Relaxed structures: amorphous Ge50Sb20Se30

A learned potential made each cell by melting and quenching, and DFT then relaxed it at 0 K.

A cell of the glass, with its volume free (Ge50Sb20Se30), relaxed in r2SCAN+rVV10:
100
Lattice="13.9046 0 0 0 13.9046 0 0 0 13.9046" pbc="T T T"
Ge 6.916 1.904 0.086
Se 8.945 9.032 0.247
Se 13.529 2.931 0.448
Sb 4.774 8.267 0.401
Se 3.278 4.623 0.648
Sb 9.472 1.497 0.883
Se 10.023 5.094 0.86
Sb 12.927 12.896 1.241
Ge 3.168 2.344 1.432
Ge 11.695 8.982 1.356
Ge 1.589 12.11 1.534
Sb 6.883 9.89 1.609
Se 6.353 5.973 1.878
Se 0.346 8.319 1.966
Ge 5.587 2.185 2.177
Ge 11.065 6.747 2.306
Ge 0.866 2.442 2.445
Sb 8.42 13.208 2.51
Ge 9.196 3.516 2.599
Ge 1.153 10.289 3.106
Ge 6.847 4.062 3.242
Se 2.959 13.35 3.156
Ge 7.128 7.759 3.291
Sb 12.752 0.964 3.352
Se 0.822 4.604 3.436
Sb 10.919 10.578 3.448
Se 6.292 0.371 3.613
Sb 3.672 9.703 3.753
Ge 12.482 5.329 3.884
Se 9.344 7.072 3.981
Sb 3.497 6.889 4.153
Ge 13.222 10.889 4.651
Se 9.913 13.423 4.685
Sb 10.763 3.414 4.782
Ge 13.672 13.253 5.292
Ge 5.86 7.224 5.389
Ge 2.22 12.998 5.405
Sb 7.193 10.867 5.512
Sb 3.591 2.802 5.598
Ge 6.796 4.911 5.593
Ge 13.429 6.182 6.007
Ge 9.635 9.818 5.986
Sb 8.599 1.216 6.106
Ge 9.161 5.111 6.338
Ge 1.878 7.074 6.252
Sb 3.551 10.759 6.424
Se 3.521 0.539 6.84
Ge 13.229 9.832 6.834
Se 13.476 3.963 7.047
Se 5.634 3.43 7.1
Ge 9.495 7.507 7.103
Se 6.959 13.003 7.169
Ge 12.008 7.722 7.273
Ge 1.629 9.24 7.348
Sb 6.051 8.99 7.385
Ge 1.969 3.741 7.57
Ge 12.77 13.655 7.566
Ge 10.656 1.021 7.872
Se 2.829 5.897 8.119
Ge 10.073 10.93 8.241
Ge 12.438 11.408 8.511
Se 9.019 4.215 8.621
Ge 11.243 3.28 8.697
Ge 8.335 12.449 9.096
Ge 0.283 0.506 9.438
Se 12.666 6.833 9.429
Ge 9.049 7.337 9.626
Ge 1.721 2.489 9.695
Ge 1.587 9.03 9.789
Se 4.681 11.641 9.899
Sb 5.641 1.069 10.031
Se 6.762 6.729 9.974
Sb 9.323 0.798 10.219
Se 9.836 9.57 10.262
Se 1.588 12.623 10.303
Ge 1.258 6.565 10.416
Ge 13.84 10.819 10.499
Sb 6.986 10.725 10.689
Ge 3.678 9.686 10.809
Se 0.397 3.961 11.087
Ge 3.592 2.13 11.263
Sb 11.735 3.298 11.332
Ge 12.717 0.85 11.354
Se 3.745 6.233 11.459
Ge 11.996 8.043 11.507
Se 10.976 13.135 11.511
Ge 5.456 8.08 11.596
Se 10.103 6.446 11.723
Ge 6.107 0.133 12.441
Ge 4.36 4.155 12.498
Se 6.784 3.934 12.671
Ge 12.508 10.336 12.693
Se 13.808 6.731 12.764
Se 7.6 12.186 12.782
Ge 2.651 0.991 13.283
Ge 0.113 0.758 13.45
Sb 2.989 10.262 13.38
Ge 8.162 6.725 13.484
Ge 0.623 8.95 13.476
Se 4.233 13.13 13.649

A cell of the glass, with its volume free (Ge50Sb20Se30), relaxed in r2SCAN+rVV10:
100
Lattice="13.9359 0 0 0 13.9359 0 0 0 13.9359" pbc="T T T"
Sb 11.793 4.552 0.194
Se 4.129 3.434 0.405
Sb 12.423 0.342 0.462
Ge 3.692 8.967 0.693
Ge 0.371 4.176 0.874
Ge 6.147 8.938 0.987
Se 6.739 6.563 1.101
Ge 2.642 11.121 1.205
Se 9.745 8.36 1.423
Se 0.279 10.758 1.741
Ge 11.052 6.42 1.923
Ge 3.091 6.872 1.925
Ge 10.406 2.757 2.115
Ge 7.978 12.05 2.24
Ge 6.1 13.661 2.23
Ge 2.143 0.612 2.506
Ge 4.768 3.426 2.722
Ge 5.152 5.86 2.76
Se 6.847 9.983 3.136
Sb 3.806 12.561 3.132
Sb 13.493 13.798 3.063
Se 12.769 7.595 3.225
Ge 11.437 9.797 3.242
Se 9.872 4.903 3.346
Sb 0.335 4.231 3.531
Ge 8.352 7.846 3.488
Ge 2.59 2.706 3.713
Ge 6.285 1.633 3.812
Se 12.402 2.18 3.777
Se 1.858 6.662 4.022
Sb 9.745 13.094 3.988
Se 8.756 1.617 4.191
Sb 1.333 11.572 4.887
Se 9.932 8.938 5.127
Sb 5.707 6.646 5.306
Se 12.79 10.839 5.438
Ge 11.646 6.93 5.538
Se 7.128 4.491 5.788
Ge 3.247 5.607 5.806
Se 2.756 9.628 5.812
Ge 5.587 0.777 6.082
Ge 2.614 3.205 6.09
Sb 8.269 11.769 6.104
Ge 4.373 12.553 6.504
Se 1.958 13.419 6.62
Ge 12.928 8.807 6.746
Se 13.687 5.544 7.217
Sb 0.201 2.978 7.255
Se 12.358 13.699 7.342
Sb 7.844 0.316 7.393
Ge 4.387 2.39 7.522
Ge 1.327 8.826 7.54
Ge 8.221 7.418 7.625
Ge 1.937 6.484 7.716
Ge 6.06 4.154 7.922
Ge 9.739 11.077 8.274
Sb 5.729 10.169 8.362
Se 10.7 2.936 8.549
Se 10.273 6.185 8.527
Ge 11.788 9.797 8.681
Se 6.029 6.455 8.864
Sb 5.735 13.03 8.946
Ge 11.144 0.711 9.109
Ge 8.124 9.419 9.137
Ge 0.256 13.517 9.093
Se 7.34 2.835 9.463
Ge 1.443 3.219 9.682
Se 2.896 11.695 9.75
Ge 1.421 9.794 9.802
Sb 3.474 1.456 9.873
Ge 13.366 11.185 9.926
Ge 1.833 5.645 10.047
Ge 11.438 7.751 10.017
Se 9.77 12.851 9.96
Ge 9.759 4.366 10.455
Ge 4.531 10.248 10.773
Se 12.593 0.598 11.047
Ge 13.543 6.587 10.951
Sb 5.475 3.328 11.215
Ge 7.846 8.353 11.328
Ge 13.685 2.742 11.398
Ge 6.218 6.144 11.387
Ge 12.109 4.638 11.469
Ge 3.492 6.205 11.837
Se 10.1 7.625 12.014
Sb 2.633 8.702 12.051
Se 12.377 10.783 12.121
Ge 8.003 13.495 12.131
Se 9.375 1.759 12.422
Se 5.573 11.482 12.562
Se 2.081 12.213 13.026
Ge 7.431 10.008 13.114
Sb 0.099 7.825 13.278
Sb 7.278 2.809 13.5
Ge 0.447 2.027 13.657
Ge 13.683 12.03 13.662
Se 6.167 0.452 13.83
Sb 2.909 1.06 13.868
Ge 1.896 5.893 13.895
Sb 9.31 11.703 13.915

A cell of the glass, with its volume free (Ge50Sb20Se30), relaxed in r2SCAN+rVV10:
100
Lattice="13.9286 0 0 0 13.9286 0 0 0 13.9286" pbc="T T T"
Sb 12.737 7.95 0.238
Sb 9.288 2.519 0.28
Sb 10.927 5.052 0.312
Ge 6.114 9.401 0.512
Ge 8.606 9.885 0.476
Sb 2.376 10.991 0.521
Ge 8.749 12.35 0.691
Ge 2.014 2.112 1.002
Sb 2.263 7.73 1.171
Se 12.061 11.944 1.193
Sb 8.365 6.269 1.349
Se 6.849 3.123 1.369
Ge 5.282 13.798 1.544
Sb 5.289 7.07 1.615
Ge 4.922 11.255 1.704
Ge 12.952 4.656 2.08
Ge 9.304 8.548 2.399
Se 0.353 0.822 2.484
Se 2.856 3.883 2.549
Ge 10.325 1.676 2.567
Ge 1.298 5.657 2.648
Sb 11.91 8.612 2.95
Ge 9.254 13.36 2.893
Ge 12.598 2.427 3.093
Ge 7.048 2.32 3.599
Ge 9.348 5.295 3.622
Se 6.954 13.799 3.634
Ge 11.665 6.036 3.676
Ge 5.707 8.363 3.94
Se 5.022 10.646 3.996
Se 3.277 13.349 4.062
Ge 9.265 2.983 4.338
Se 1.26 9.928 4.3
Ge 8.062 8.798 4.543
Se 10.477 12.071 4.484
Ge 1.665 1.252 4.732
Se 5.112 3.036 4.767
Ge 1.085 6.195 5.157
Se 4.508 6.902 5.345
Ge 1.976 11.922 5.39
Se 8.708 6.604 5.584
Sb 13.074 2.778 5.713
Ge 12.792 5.384 5.73
Ge 9.5 10.4 5.948
Se 0.127 13.37 5.934
Ge 1.26 8.456 6.225
Se 2.362 4.559 6.38
Sb 10.425 2.09 6.541
Ge 6.276 3.081 6.84
Se 7.622 1.168 7.282
Ge 7.705 5.06 7.285
Se 11.092 8.283 7.28
Sb 3.62 8.303 7.446
Sb 5.811 13.187 7.444
Se 2.8 11.58 7.609
Ge 8.171 11.729 7.577
Sb 13.254 9.647 7.767
Se 3.197 1.574 7.913
Ge 11.773 6.01 7.867
Ge 9.957 4.299 7.99
Ge 2.627 5.958 8.329
Ge 0.693 12.765 8.464
Ge 4.892 2.966 8.815
Se 11.838 0.2 8.925
Se 6.652 6.477 8.86
Se 13.639 3.01 8.958
Se 7.544 9.914 9.041
Ge 10.068 12.402 9.236
Ge 1.334 1.231 9.514
Ge 4.658 5.273 9.531
Ge 1.029 4.797 9.957
Ge 12.922 6.17 10.078
Ge 5.678 13.235 10.137
Ge 9.81 3.645 10.353
Ge 2.293 8.336 10.529
Sb 13.516 8.698 10.475
Ge 10.753 1.359 10.715
Ge 5.907 1.799 10.69
Sb 3.141 12.638 10.686
Se 8.805 13.919 10.718
Sb 7.226 11.269 11.242
Ge 2.158 2.936 11.31
Se 7.622 3.445 11.349
Ge 11.198 11.041 11.259
Ge 11.006 5.504 11.561
Se 9.422 7.324 11.559
Se 13.623 11.682 11.708
Ge 3.056 10.256 11.916
Ge 0.331 0.378 12.012
Se 5.421 9.408 12.068
Sb 4.914 5.606 12.164
Sb 2.182 6.458 12.494
Sb 4.425 2.791 12.754
Ge 10.514 9.066 12.846
Se 11.742 0.923 12.936
Se 0.482 2.979 13.099
Ge 10.728 12.615 13.199
Sb 2.738 13.671 13.373
Se 6.926 13.547 13.639
Ge 13.625 10.583 13.909

A cell of the glass, with its volume free (Ge50Sb20Se30), relaxed in r2SCAN+rVV10:
100
Lattice="13.8475 0 0 0 13.8475 0 0 0 13.8475" pbc="T T T"
Ge 1.658 10.636 0.105
Se 12.239 3.766 0.172
Ge 7.178 6.07 0.17
Ge 11.356 12.598 0.391
Ge 6.025 13.135 0.428
Ge 4.075 4.277 0.577
Se 8.878 10.547 0.804
Ge 2.166 2.686 0.898
Se 13.496 13.78 0.861
Se 8.916 5.125 1.466
Se 5.761 7.296 1.539
Se 0.587 8.95 1.607
Se 5.302 11.255 1.726
Se 6.623 1.118 1.857
Ge 2.944 11.877 1.879
Ge 2.137 7.144 2.046
Ge 2.599 0.535 2.205
Sb 0.69 4.668 2.267
Ge 10.766 12.615 2.924
Ge 4.654 1.551 3.147
Ge 8.545 9.516 3.094
Sb 4.757 4.263 3.217
Ge 13.388 2.125 3.704
Sb 12.426 6.999 4.017
Ge 3.093 8.372 3.974
Sb 1.735 10.694 4.034
Se 12.244 11.119 4.041
Se 8.547 12.018 3.975
Se 1.356 0.526 4.232
Se 11.099 0.885 4.171
Ge 10.839 9.172 4.244
Sb 5.647 9.07 4.393
Sb 8.082 6.826 4.59
Sb 2.307 4.292 4.723
Sb 10.415 5.097 4.915
Sb 7.856 2.378 5.156
Ge 6.58 4.702 5.164
Sb 5.468 11.955 5.154
Ge 2.335 6.793 5.687
Sb 5.235 1.263 5.77
Se 13.312 3.083 6.001
Se 3.1 11.657 6.115
Ge 13.834 7.142 6.342
Ge 9.246 11.88 6.383
Ge 10.869 0.023 6.478
Ge 10.118 9.554 6.609
Se 13.049 12.883 6.969
Se 0.219 9.413 7.081
Ge 0.702 1.264 7.25
Sb 3.357 2.986 7.24
Sb 5.508 9.073 7.209
Ge 5.342 4.836 7.309
Sb 8.146 7.812 7.339
Se 10.431 5.612 7.45
Ge 4.067 6.896 7.375
Ge 6.992 12.101 7.499
Ge 8.13 2.386 7.845
Ge 6.521 0.579 8.074
Ge 10.394 1.604 8.341
Sb 13.005 5.492 8.312
Ge 11.994 9.669 8.285
Ge 7.211 4.453 8.934
Ge 12.363 12.004 9.214
Se 0.006 1.769 9.508
Sb 2.323 11.545 9.48
Se 1.706 5.209 9.601
Ge 3.172 7.043 9.604
Ge 8.899 6.29 9.947
Sb 6.61 10.76 9.879
Ge 10.454 13.473 9.869
Ge 11.785 3.161 9.996
Sb 11.918 7.57 9.985
Ge 5.193 0.73 10.112
Sb 3.317 2.678 10.358
Ge 2.245 9.114 10.631
Ge 5.492 4.231 10.773
Se 5.221 6.611 10.797
Ge 4.543 12.351 10.787
Ge 8.756 12.001 10.906
Ge 0.219 12.069 11.063
Se 10.267 10.134 11.239
Se 7.283 1.252 11.254
Se 9.495 4.4 11.535
Ge 11.471 1.135 11.612
Ge 0.048 8.451 11.572
Ge 13.595 4.349 11.857
Se 7.777 7.611 12.219
Ge 13.772 0.38 12.334
Ge 1.388 2.463 12.397
Se 3.526 9.633 12.651
Ge 8.075 13.379 12.797
Se 0.66 6.445 12.902
Ge 13.215 10.545 12.865
Se 4.051 13.488 12.952
Se 6.262 3.901 13.185
Ge 9.588 8.876 13.166
Ge 10.511 5.245 13.507
Se 9.94 0.938 13.649
Sb 3.589 6.884 13.707
Se 11.393 7.486 13.809

A cell of the glass, with its volume free (Ge50Sb20Se30), relaxed in r2SCAN+rVV10:
100
Lattice="13.9535 0 0 0 13.9535 0 0 0 13.9535" pbc="T T T"
Ge 4.493 3.207 0.044
Ge 11.916 1.87 0.267
Ge 2.589 4.853 0.348
Se 9.543 1.76 0.519
Se 7.745 7.619 0.636
Ge 13.774 5.584 0.671
Ge 5.279 8.156 0.79
Se 10.255 10.403 1.019
Sb 12.825 13.474 1.017
Se 6.425 4.259 1.055
Se 11.31 6.519 1.075
Sb 4.671 0.784 1.205
Sb 4.887 10.778 1.249
Ge 2.084 0.693 1.689
Ge 13.147 3.472 1.724
Ge 7.884 11.425 1.757
Sb 0.963 6.996 2.645
Se 1.279 2.746 2.691
Ge 9.708 1.263 2.92
Sb 3.286 5.316 2.933
Ge 10.422 5.566 3.099
Se 5.001 7.397 3.061
Se 0.572 10.996 3.068
Sb 3.037 9.339 3.241
Se 7.961 13.499 3.284
Ge 1.683 13.133 3.632
Sb 8.417 3.837 3.774
Sb 5.602 1.103 3.885
Se 12.139 4.023 3.885
Se 10.976 11.729 4.391
Se 10.01 7.469 4.524
Ge 4.018 13.016 4.648
Ge 12.95 10.44 4.911
Se 0.08 0.332 4.962
Sb 0.069 5.99 5.142
Ge 12.256 7.963 5.197
Ge 4.449 10.663 5.191
Se 3.449 2.388 5.345
Sb 6.587 5.613 5.318
Se 6.605 9.701 5.365
Se 1.656 8.061 6.037
Ge 9.281 3.183 6.192
Ge 10.693 12.931 6.462
Ge 5.066 3.734 6.576
Sb 3.409 0.064 6.994
Se 8.288 12.651 7.02
Ge 0.818 13.356 7.045
Ge 10.799 1.479 7.13
Ge 13.777 11.098 7.161
Sb 7.053 2.111 7.353
Se 10.217 4.985 7.414
Se 12.901 2.552 7.456
Ge 7.301 10.398 7.541
Se 3.485 10.856 7.458
Ge 8.007 5.928 7.634
Se 12.145 7.866 7.619
Ge 0.387 8.81 7.977
Sb 4.141 7.545 8.133
Se 11.686 11.641 8.199
Sb 3.293 4.653 8.429
Ge 0.014 0.884 8.846
Ge 5.426 11.514 8.805
Ge 5.539 0.041 8.997
Sb 8.413 8.313 8.963
Ge 7.238 4.093 9.114
Ge 9.928 1.139 9.45
Ge 8.06 13.425 9.507
Ge 2.047 2.051 9.697
Ge 2.035 8.006 9.784
Ge 5.928 8.079 10.082
Ge 5.124 4.275 10.273
Se 9.174 11.45 10.404
Se 1.202 5.882 10.532
Se 12.157 9.263 10.48
Se 1.012 11.687 10.559
Sb 12.104 0.217 10.671
Ge 3.712 0.462 10.677
Ge 8.761 3.002 10.67
Se 10.155 6.303 10.801
Ge 5.524 10.343 11.021
Ge 5.585 6.235 11.639
Ge 5.001 2.321 11.747
Sb 12.449 2.858 11.771
Se 7.276 1.518 11.876
Ge 13.324 10.633 12.007
Ge 2.589 8.715 12.145
Sb 1.276 2.642 12.225
Ge 7.627 10.907 12.154
Ge 2.515 12.8 12.15
Ge 13.49 6.644 12.291
Ge 11.241 7.862 12.318
Sb 9.788 4.514 12.663
Ge 3.774 10.774 12.75
Sb 11.236 12.114 13.025
Ge 7.365 5.562 13.213
Ge 3.81 6.803 13.219
Ge 9.123 9.138 13.157
Se 0.507 8.837 13.391
Ge 0.999 0.236 13.514
Se 7.5 12.736 13.664

A cell of the glass, with its volume free (Ge50Sb20Se30), relaxed in r2SCAN+rVV10:
100
Lattice="13.842 0 0 0 13.842 0 0 0 13.842" pbc="T T T"
Se 6.526 13.649 0.502
Ge 7.526 2.849 0.637
Se 8.255 5.151 0.709
Ge 9.804 1.813 0.795
Se 3.268 11.466 0.818
Ge 7.219 11.403 0.93
Sb 0.843 5.618 1.115
Se 13.672 9.824 1.241
Sb 11.811 3.544 1.33
Sb 10.281 8.308 1.549
Ge 5.131 10.146 1.547
Ge 6.524 6.463 1.731
Se 3.128 7.879 2.529
Ge 0.627 7.983 2.517
Ge 9.536 0.328 2.722
Se 7.942 8.185 2.748
Se 13.504 13.323 2.702
Ge 8.79 11.809 2.77
Ge 6.314 2.604 2.884
Se 11.671 6.594 2.988
Ge 10.694 10.331 3.302
Sb 2.659 5.052 3.411
Ge 13.182 10.985 3.423
Se 4.706 0.67 3.493
Se 1.564 2.699 3.837
Ge 11.658 0.237 3.917
Sb 5.612 5.043 3.896
Ge 4.271 9.494 3.886
Ge 8.12 1.57 4.265
Se 7.107 11.511 4.486
Se 11.95 2.543 4.66
Sb 8.674 5.171 4.815
Se 2.333 10.517 4.929
Ge 0.702 8.686 4.963
Ge 6.507 13.746 5.009
Ge 3.175 1.69 5.233
Ge 10.77 6.731 5.219
Ge 5.728 7.933 5.211
Ge 1.921 6.563 5.542
Ge 10.504 9.191 5.567
Ge 9.626 2.854 5.808
Se 11.009 12.767 5.791
Se 1.696 0.035 6.227
Se 3.941 7.149 6.654
Ge 12.723 9.302 6.708
Sb 4.312 3.538 6.78
Sb 12.334 5.14 6.947
Ge 6.437 9.337 7.187
Sb 13.064 11.899 7.179
Ge 11.91 2.376 7.256
Sb 7.337 5.412 7.323
Ge 6.051 13.531 7.426
Ge 8.902 9.422 7.482
Ge 1.06 5.588 7.605
Se 4.99 11.302 7.633
Se 8.459 13.179 7.602
Ge 0.594 1.807 7.653
Ge 5.766 2.005 8.382
Ge 8.062 3.035 8.547
Ge 2.183 3.576 8.468
Ge 9.043 7.141 8.519
Ge 2.983 9.245 8.655
Ge 2.562 13.298 8.84
Ge 9.693 1.079 9.026
Ge 12.771 8.375 9.042
Ge 9.142 11.295 9.111
Ge 1.211 7.446 9.274
Se 1.379 11.064 9.347
Sb 11.334 6.138 9.389
Ge 5.931 8.19 9.479
Sb 11.607 12.263 9.736
Se 0.56 0.552 9.758
Se 4.818 6.101 9.897
Se 4.994 1.606 10.746
Se 8.04 7.812 10.656
Sb 4.893 12.126 10.708
Se 8.049 3.993 10.818
Ge 1.143 3.642 10.886
Se 4.4 9.503 10.944
Ge 7.618 11.929 11.039
Ge 8.564 0.342 11.169
Sb 11.941 2.379 11.23
Sb 11.809 9.797 11.207
Ge 1.462 6.083 11.35
Ge 6.384 5.867 11.834
Sb 0.694 10.359 11.956
Ge 7.099 2.099 12.052
Ge 3.155 2.761 12.077
Ge 10.453 0.608 12.632
Sb 11.17 4.86 12.624
Se 13.212 6.632 12.631
Se 8.265 10.449 12.821
Se 0.114 12.719 12.883
Se 4.42 4.4 13.349
Ge 2.967 6.388 13.346
Ge 4.445 12.997 13.274
Sb 13.786 2.357 13.425
Sb 11.469 12.142 13.39
Se 2.811 0.909 13.58
Sb 5.273 7.916 13.69
